Relaxed crystal structures

BaRu2O8 (C2/m), relaxed in r2SCAN+U:
{"group": "C2/m", "cell": {"a": 10.824, "b": 5.331, "c": 6.743, "beta": 112}, "sites": [["Ba", "2a", 0, 0, 0], ["Ru", "4i", 0.2098, 0, 0.6935], ["O", "4i", 0.1715, 0, 0.4196], ["O", "4i", 0.3816, 0, 0.8211], ["O", "8j", 0.1404, 0.249, 0.7766]]}
